Relaxed structures: amorphous As37Sb29Se28S6

A learned potential made each cell by melting and quenching, and DFT then relaxed it at 0 K.

A cell of the glass, with its volume free (37 As, 6 S, 29 Sb and 28 Se atoms), relaxed in r2SCAN+rVV10:
100
Lattice="14.0326 0 0 0 14.0326 0 0 0 14.0326" pbc="T T T"
As 3.228 4.335 0.138
Sb 6.854 6.281 0.215
As 11.556 13.607 0.398
As 7.878 3.85 0.512
Sb 1.333 13.538 0.63
Sb 11.999 7.433 0.706
As 1.712 6.139 0.969
Se 5.12 1.097 1.234
Se 0.658 1.972 1.243
Sb 12.244 3.571 1.21
Se 10.17 9.29 1.21
S 10.527 5.605 1.323
Se 3.523 7.448 1.949
Sb 2.013 9.749 2.014
Se 8.623 1.364 2.126
Se 4.349 10.972 2.305
As 7.457 13.258 2.427
Se 13.834 11.89 2.593
Se 13.267 7.947 2.971
Se 7.107 9.041 2.978
Sb 11.066 1.412 3.121
Sb 4.065 3.11 3.06
S 6.067 4.514 3.137
Sb 11.968 10.247 3.427
Se 8.939 12.014 3.817
As 5.406 13.609 3.848
As 8.232 7.193 3.989
As 0.285 4.295 4.172
As 5.241 9.948 4.295
As 2.526 5.259 4.402
As 1.894 10.205 4.838
As 2.331 12.662 4.944
Sb 7.428 2.753 4.979
As 1.196 2.194 5.079
Se 10.985 3.21 5.105
As 13.366 0.549 5.224
As 5.048 1.634 5.175
Se 9.966 8.119 5.445
Sb 6.039 6.501 5.481
As 6.109 11.97 5.55
Sb 9.916 13.848 5.55
As 13.642 10.624 5.667
As 13.046 5.649 5.91
As 0.812 7.413 6.018
As 0.438 12.808 6.573
As 3.228 4.675 6.684
As 3.372 9.744 6.825
Sb 8.793 10.045 6.822
Se 10.947 11.792 6.772
As 3.971 12.184 6.802
Se 7.896 0.713 6.875
Se 6.794 4.431 6.945
Sb 11.804 1.634 7.054
As 1.479 3.111 7.314
Se 6.691 8.09 7.489
As 13.731 9.092 7.612
As 2.457 6.764 7.732
As 13.338 4.316 7.957
Sb 9.023 6.218 8.004
Sb 3.122 1.184 8.235
Se 1.69 10.068 8.571
Se 9.912 3.721 9.041
Se 11.139 7.334 9.182
S 1.092 0.502 9.42
Sb 0.552 6.128 9.508
Se 8.173 12.175 9.54
Sb 9.735 9.515 9.555
Sb 12.08 11.258 9.586
Sb 6.258 0.397 9.799
Sb 4.66 6.052 10.087
Se 4.377 2.366 10.151
As 7.458 6.084 10.271
Sb 6.372 10.051 10.34
As 4.612 12.271 10.393
S 2.081 4.513 10.491
S 4.149 8.452 10.543
As 7.998 3.661 10.558
Sb 10.193 13.234 10.821
Sb 11.845 4.621 10.929
Sb 1.832 12.666 10.877
Se 13.492 9.661 11.215
Se 12.408 2.071 11.306
Se 7.188 0.491 12.246
As 8.64 6.876 12.294
As 9.325 4.46 12.524
Se 2.857 0.351 12.595
Sb 1.18 3.194 12.636
As 4.679 5.739 12.782
Se 6.747 10.211 12.841
As 13.373 12.988 12.891
As 10.671 10.24 13.038
Se 1.485 7.535 13.062
Sb 4.925 12.395 13.11
S 13.499 4.916 13.173
Sb 4.001 8.361 13.229
Sb 5.878 2.555 13.308
Se 2.654 10.901 13.345
As 9.667 12.437 13.349
Sb 10.747 1.921 13.354
As 13.13 10.556 13.391

A cell of the glass, with its volume free (37 As, 6 S, 29 Sb and 28 Se atoms), relaxed in r2SCAN+rVV10:
100
Lattice="14.1807 0 0 0 14.1807 0 0 0 14.1807" pbc="T T T"
Sb 0.161 5.266 0.274
Sb 5.364 11.04 0.504
Sb 0.731 0.749 0.648
As 12.636 7.206 0.981
Sb 8.207 10.352 1.178
Sb 8.754 2.251 1.363
Sb 11.774 11.175 1.499
As 10.593 5.883 1.558
Se 2.024 6.471 1.595
As 11.667 13.877 1.731
As 11.178 3.437 1.813
Se 4.58 3.709 1.782
Sb 4.431 1.074 1.949
S 4.065 9.47 2.008
As 9.227 13.857 2.152
As 0.086 10.3 2.252
Se 0.37 2.895 2.359
Sb 6.088 7.164 2.388
Se 5.589 12.486 2.734
As 7.708 5.025 2.921
As 13.399 8.135 3.169
As 10.921 8.59 3.232
Se 7.597 9.007 3.425
S 6.394 1.487 3.596
Se 0.283 13.861 3.735
As 2.103 3.095 4.028
Se 10.836 10.898 3.95
Sb 5.535 4.004 4.227
Sb 4.79 10.438 4.157
Sb 2.696 0.485 4.347
As 11.421 3.041 4.264
As 13.153 4.829 4.389
Sb 9.327 0.395 4.748
Se 4.936 6.742 4.696
Sb 0.146 11.435 4.695
As 8.764 5.896 4.936
Sb 6.602 13.808 5.352
Se 1.773 7.218 5.476
As 10.36 7.735 5.465
Se 2.605 11.101 5.468
As 9.523 3.749 5.763
As 0.654 3.707 5.951
As 12.152 6.205 6.178
Sb 11.398 13.304 6.489
Sb 7.11 6.796 6.842
As 13.724 1.664 6.866
Sb 14.145 7.948 7.092
As 3.261 1.815 7.232
Se 6.061 4.488 7.323
Se 6.858 11.261 7.277
As 1.464 0.158 7.355
Sb 2.654 5.475 7.359
Se 6.929 1.16 7.452
Se 10.557 11.021 7.507
As 10.842 4.672 7.642
Se 10.219 0.722 8.253
Se 9.325 6.291 8.512
As 4.919 0.532 8.576
S 0.731 6.271 8.717
As 4.875 11.529 8.681
As 13.337 2.834 9.002
Se 5.046 9.1 8.995
As 2.81 3.181 9.231
Sb 8.639 11.607 9.187
As 13.163 13.279 9.199
Sb 7 3.85 9.733
As 1.273 14.007 9.799
As 11.895 1.047 9.961
Se 8.842 9.182 10.03
As 3.894 6.252 10.093
Se 13.782 9.666 10.094
As 4.937 2.267 10.383
As 0.953 2.166 10.528
As 3.228 8.566 10.465
As 6.344 6.329 10.813
Sb 12.632 6.851 10.779
Sb 12.04 11.41 10.819
Se 5.724 12.082 10.861
Sb 6.897 9.144 11.782
Sb 1.484 10.936 11.783
Sb 7.858 13.887 11.808
Se 12.052 4.555 11.943
As 2.51 5.275 11.918
As 0.735 6.927 12.357
S 11.154 7.971 12.37
Sb 3.811 14.163 12.352
Se 6.371 4.939 12.716
As 3.985 8.67 12.892
Se 13.503 11.946 12.923
S 9.037 12.149 12.913
Se 9.525 1.889 13.03
Sb 10.003 5.873 13.005
Sb 11.459 0.04 13.228
S 13.297 1.732 13.252
As 1.627 8.938 13.571
Se 6.074 0.08 13.725
Se 2.729 2.047 13.723
Sb 4.062 6.143 13.998
Se 8.038 8.104 13.968
Se 2.596 12.468 13.954

A cell of the glass, with its volume free (37 As, 6 S, 29 Sb and 28 Se atoms), relaxed in r2SCAN+rVV10:
100
Lattice="14.1603 0 0 0 14.1603 0 0 0 14.1603" pbc="T T T"
Se 5.179 0.087 0.024
Sb 9.961 9.136 0.024
Se 12.102 7.57 0.182
Sb 9.939 12.935 0.17
Se 11.948 1.405 0.51
Se 9.457 4.078 0.493
Se 13.328 11.286 0.524
As 1.655 1.136 0.634
Sb 1.296 7.339 1.279
Sb 3.903 3.994 1.498
As 3.873 6.681 1.565
As 3.087 11.952 1.655
Sb 0.784 4.55 1.881
Sb 13.736 0.109 1.974
Sb 9.757 6.072 2.085
Se 8.248 0.747 2.175
Sb 10.284 2.365 2.303
Se 9.993 10.597 2.268
As 3.755 9.747 2.645
Sb 5.176 13.369 2.578
As 12.355 5.338 2.651
Se 6.178 3.924 2.769
As 6.182 10.113 2.76
Sb 12.465 10.835 2.992
Sb 6.967 7.548 3.107
S 3.924 1.129 3.491
As 1.425 12.15 3.462
As 12.612 7.582 3.72
Se 0.205 1.802 3.896
Se 0.848 7.779 3.961
Se 11.544 13.208 3.986
S 3.024 4.268 4.406
As 9.361 4.647 4.395
Se 9.102 8.469 4.537
Sb 2.099 0.239 4.84
Sb 8.475 12.346 4.774
As 11.806 4.306 4.86
Se 5.393 7.201 5.101
Sb 2.807 10.482 5.094
Sb 5.333 4.567 5.197
Sb 6.445 10.381 5.443
Se 4.649 12.314 5.48
Se 9.975 1.619 5.85
Sb 7.599 0.665 6.025
As 9.51 6.604 6.015
As 12.032 6.582 5.969
Sb 1.433 5.178 6.089
Sb 12.493 0.015 6.272
As 13.876 11.826 6.674
As 12.043 10.12 6.816
As 9.901 11.516 6.883
S 1.203 2.833 7.087
Se 4.658 1.949 7.357
Se 3.441 6.026 7.422
As 10.624 13.449 8.089
S 11.912 3.685 8.164
Se 8.02 8.51 8.188
As 2.662 12.904 8.344
Se 8.08 3.969 8.549
As 8.148 10.818 8.468
Se 7.443 0.06 8.611
As 2.849 2.991 8.554
As 4.425 9.733 8.666
S 0.126 6.035 8.905
As 0.384 12.131 9.039
Se 11.934 9.866 9.149
Sb 10.115 2.356 9.162
Sb 6.295 2.244 9.384
As 2.188 9.028 9.439
As 13.862 0.366 9.521
As 2.121 0.814 9.56
Sb 13.685 3.824 9.893
Sb 2.34 6.413 10.034
As 11.387 12.168 10.028
Se 5.813 6.357 10.127
As 4.011 11.743 10.12
Sb 11.482 6.747 10.255
Sb 6.266 8.904 10.464
As 9.299 11.005 10.689
S 10.575 3.073 11.517
As 2.434 10.363 11.52
Se 9.338 7.49 11.553
As 7.545 12.474 11.705
As 3.196 1.011 11.752
Sb 7.719 5.485 11.778
Se 13.559 0.4 11.874
As 12.112 4.69 11.875
Sb 13.228 8.286 12.104
As 8.949 0.261 12.236
As 2.518 3.389 12.153
Se 0.857 6.418 12.43
Se 4.437 9.601 12.595
As 1.486 13.764 12.872
As 4.725 3.84 13.119
Sb 4.277 6.588 13.065
As 11.53 11.071 13.066
As 0.561 3.084 13.748
Se 6.772 6.906 13.74
Se 7.768 11.434 13.885
Sb 7.273 1.596 13.997

A cell of the glass, with its volume free (37 As, 6 S, 29 Sb and 28 Se atoms), relaxed in r2SCAN+rVV10:
100
Lattice="14.2343 0 0 0 14.2343 0 0 0 14.2343" pbc="T T T"
Se 0.851 1.67 0.099
S 7.094 6.832 0.087
As 7.726 0.849 0.222
Sb 11.621 2.607 0.174
Se 5.369 3.716 0.397
As 3.073 7.074 0.505
Se 9.025 2.846 0.636
As 2.749 11.391 0.7
Se 11.538 0.137 0.898
Sb 9.063 11.438 1.007
Sb 5.019 12.66 1.354
As 12.505 9.474 1.479
As 0.216 5.232 1.741
Sb 5.37 5.975 1.656
Se 9.83 7.21 1.932
As 0.719 9.102 1.957
Se 8.267 13.659 2.117
As 1.155 12.341 2.31
Se 7.523 9.82 2.356
As 4.221 0.728 2.466
As 0.267 1.522 2.457
As 11.384 11.455 2.543
Se 3.336 3.874 3.145
S 11.624 4.61 3.053
As 3.922 9.391 3.067
As 9.438 5.162 3.172
As 1.123 7.038 3.202
As 11.654 8.075 3.27
As 2.038 0.092 3.438
As 0.992 3.637 3.522
Sb 5.766 11.243 3.73
As 1.719 10.435 3.852
S 10.09 1.829 4.277
Se 6.731 3.916 4.418
As 10.578 10.006 4.382
As 4.857 0.563 4.921
Sb 12.085 3.058 4.9
Se 4.335 7.766 4.852
Sb 10.572 13.743 4.929
Sb 13.511 6.497 5.155
Se 7.226 0.436 5.259
Se 13.156 14.024 5.297
As 9.448 6.253 5.423
Sb 4.431 3.252 5.459
Sb 12.774 10.773 5.746
Se 8.136 10.732 6.201
As 7.468 5.063 6.413
Se 1.415 5.747 6.618
As 10.902 4.736 6.695
Sb 2.719 8.67 6.694
Sb 2.752 13.462 6.701
Se 1.754 1.686 6.778
Se 12.923 8.398 6.88
Se 4.311 10.807 6.981
As 8.993 3.221 7.249
Sb 7.435 12.952 7.295
Sb 6.313 9.223 7.511
As 10.01 13.828 7.556
As 11.43 11.833 7.959
Sb 13.279 13.822 8.013
Se 0.944 12.106 8.22
As 5.336 1.833 8.376
Se 4.038 7.44 8.546
Sb 14.046 5.854 8.684
As 4.376 13.826 8.825
Sb 2.842 2.805 8.881
Se 13.616 3.315 8.992
Se 8.589 7.163 8.981
S 8.981 3.585 9.491
Se 6.834 10.494 9.736
Sb 10.487 5.521 9.756
Sb 9.345 9.5 9.911
As 2.618 0.528 10.308
As 1.739 5.865 10.531
Se 12.147 8.284 10.453
Sb 2.208 8.49 10.471
As 7.282 14.121 10.558
As 6.163 2.113 10.694
Se 5.419 5.895 11.126
Sb 13.616 10.352 11.322
Sb 4.229 11.375 11.331
As 12.806 0.015 11.393
As 10.824 12.69 11.365
Sb 0.139 2.964 11.52
As 11.793 2.214 11.725
As 4.258 1.147 12.063
Sb 9.258 0.478 12.259
S 10.193 5.454 12.255
As 5.728 13.375 12.338
Sb 4.168 7.68 12.424
Se 8.859 8.925 12.396
Sb 14.226 5.697 12.52
Sb 11.109 7.684 12.837
S 0.743 9.008 12.756
Sb 7.057 4.801 12.916
Se 2.285 12.534 12.856
Se 11.806 11.227 13.07
Se 5.311 9.864 13.176
Sb 13.699 13.617 13.923
As 1.969 4.931 14.204

A cell of the glass, with its volume free (37 As, 6 S, 29 Sb and 28 Se atoms), relaxed in r2SCAN+rVV10:
100
Lattice="14.105 0 0 0 14.105 0 0 0 14.105" pbc="T T T"
Se 9.606 4.762 0.028
Se 12.653 5.794 0.409
Sb 0.29 7.711 0.401
As 4.283 7.493 0.706
Sb 7.082 11.167 0.675
As 5.848 3.716 1.039
As 11.888 2.304 1.298
Se 1.905 4.751 1.279
As 12.673 12.661 1.508
As 10.753 0.121 1.645
Se 9.751 10.996 2.003
Sb 3.877 13.117 1.973
Se 6.142 0.257 2.091
Sb 9.936 8.524 2.196
Se 1.517 10.778 2.211
As 0.405 14.093 2.342
Se 5.016 10.753 2.38
As 2.539 2.948 2.739
As 5.596 5.328 2.876
Se 7.455 8.205 2.915
Sb 0.464 8.787 3.298
As 13.062 1.634 3.388
Se 8.773 3.27 3.446
As 10.303 5.15 3.394
As 0.397 3.585 3.888
As 2.239 6.992 4.229
As 3.868 4.283 4.352
Sb 1.038 12.576 4.449
Se 3.351 13.836 4.463
As 7.088 4.412 4.696
As 4.396 8.105 4.734
As 11.06 8.174 4.656
Sb 5.91 11.602 5.047
S 8.178 14.08 5.002
As 9.151 6.605 5.103
As 7.374 9.331 5.122
As 5.487 2.578 5.176
Sb 10.642 13.83 5.17
As 11.876 4.724 5.298
Sb 9.788 10.448 5.404
As 3.574 10.265 5.602
As 11.217 2.408 5.896
Se 1.133 2.964 6.112
Se 0.984 6.961 6.335
Se 13.592 13.691 6.344
Sb 13.978 9.844 6.998
As 10.288 5.529 7.051
As 4.519 7.126 7.059
Sb 9.065 3.123 7.308
Se 5.226 3.294 7.488
Se 6.905 7.335 7.459
Sb 7.786 14.086 7.471
Sb 13.282 1.912 7.575
Se 6.746 11.652 7.687
Se 10.384 13.724 7.748
Sb 3.591 1.237 7.924
As 3.863 9.383 7.902
Sb 11.829 8.08 8.005
As 10.208 10.17 8.108
As 1.63 8.365 8.295
S 2.413 12.62 8.469
Se 13.448 4.866 8.615
Se 12.901 11.559 8.761
Sb 1.922 4.716 9.144
Sb 7.087 5.503 9.394
S 1.904 2.263 9.457
Se 10.22 3.361 9.599
Sb 8.121 9.469 9.674
As 0.592 12.926 9.735
Se 5.235 0.57 9.819
Se 4.853 6.173 10.61
Se 8.811 7.043 10.593
Se 12.382 8.036 10.572
Sb 4.08 12.464 10.566
Se 8.273 13.949 10.665
Sb 12.759 4.745 11.167
Sb 5.207 8.681 11.266
As 1.143 10.996 11.264
Sb 12.591 10.539 11.386
Se 12.751 2.124 11.474
S 7.059 3.18 11.658
Sb 9.29 2.023 11.79
As 1.33 5.002 11.793
As 10.035 12.623 11.778
S 9.058 10.514 11.909
As 2.341 14.083 11.933
As 1.266 7.507 11.952
As 3.176 8.739 12.993
S 5.373 12.33 13.092
Sb 7.237 5.117 13.23
As 13.277 13.318 13.321
Se 3.538 1.41 13.417
As 1.432 12.283 13.355
Sb 6.069 0.548 13.577
Sb 10.662 7.194 13.615
Sb 3.922 5.001 13.738
Sb 13.977 1.79 13.751
Sb 6.679 8.36 13.806
As 9.223 13.742 13.869
Se 12.626 9.505 14.051

A cell of the glass, with its volume free (37 As, 6 S, 29 Sb and 28 Se atoms), relaxed in r2SCAN+rVV10:
100
Lattice="14.2567 0 0 0 14.2567 0 0 0 14.2567" pbc="T T T"
S 11.485 7.815 0.248
As 6.832 11.831 0.542
As 12.018 13.227 0.452
Sb 13.535 6.474 0.605
Sb 7.676 7.84 0.618
As 4.361 11.378 0.571
As 10.843 1.146 0.662
Se 1.34 3.682 1.134
Se 12.404 4.23 1.23
As 5.05 7.995 1.214
As 10.002 11.962 1.248
Se 1.96 14.071 1.394
As 8.83 14.202 1.462
As 3.55 4.407 1.811
Sb 4.922 0.886 1.992
Sb 10.115 5.081 2.054
As 14.078 11.012 2.29
Se 6.931 2.494 2.749
Se 8.502 9.027 2.721
As 4.782 10.008 2.658
As 12.906 13.137 2.774
Sb 1.06 1.773 2.935
As 7.072 10.965 2.911
Se 2.959 6.298 3.187
Se 13.54 7.043 3.396
Sb 2.078 11.939 3.55
As 3.542 2.615 3.56
As 10.801 12.138 3.64
As 9.491 0.006 3.86
As 11.149 6.858 3.862
Se 5.236 13.423 3.85
As 11.382 1.655 4.021
As 9.766 3.543 4.252
Sb 7.448 5.923 4.546
Sb 13.589 9.563 4.481
Se 1.906 9.534 4.87
As 5.754 7.973 5.01
Sb 6.971 1.896 5.279
Se 0.933 13.366 5.412
Sb 2.784 5.011 5.47
Se 0.256 4.271 5.593
As 11.167 5.096 5.614
As 4.397 0.991 5.786
As 9.625 8.952 5.93
Se 6.249 4.249 6.144
As 7.209 9.601 6.222
Se 11.496 1.527 6.436
Sb 9.137 6.472 6.79
Se 8.725 13.053 7.013
Sb 11.349 13.222 6.965
Sb 2.277 7.406 7.128
As 4.978 7.039 7.176
Se 5.383 11.832 7.306
Sb 2.073 11.611 7.362
Se 3.773 2.835 7.55
Se 12.856 7.113 7.945
Se 10.554 9.733 8.036
Sb 13.968 4.733 8.096
S 13.986 11.155 8.102
Sb 5.216 0.039 8.163
Sb 1.603 1.699 8.392
As 6.619 8.471 8.356
S 1.885 5.583 8.859
Sb 8.679 11.326 8.939
As 2.803 13.697 9.141
Se 2.901 9.662 9.343
As 11.153 0.056 9.397
Sb 6.78 5.243 9.641
Sb 5.309 10.549 9.557
Se 10.486 4.262 9.819
As 13.603 14.181 9.816
Sb 11.363 6.814 10.062
As 7.76 1.89 10.435
Se 4.669 6.572 10.354
Sb 0.169 10.498 10.42
As 5.529 2.996 10.597
As 10.488 12.33 10.66
Se 1.708 2.805 10.8
As 7.055 13.797 10.925
Se 12.027 9.528 11.127
Sb 13.404 2.174 11.331
Sb 1.118 7.403 11.462
S 14.139 12.751 11.487
Se 13.286 5.859 11.714
Se 7.895 6.259 11.792
Sb 3.135 13.049 11.81
Sb 9.83 4.593 12.322
As 8.991 13.237 12.413
S 5.332 14.17 12.36
As 10.383 1.039 12.512
As 8.366 2.405 12.744
Se 5.275 3.514 12.94
Sb 4.802 6.088 12.891
Se 2.212 5.691 13.054
Sb 2.262 1.265 13.287
As 7.258 9.954 13.251
As 4.799 9.361 13.376
S 14.063 1.193 13.467
Se 0.793 9.128 13.57
Sb 12.564 9.893 13.687
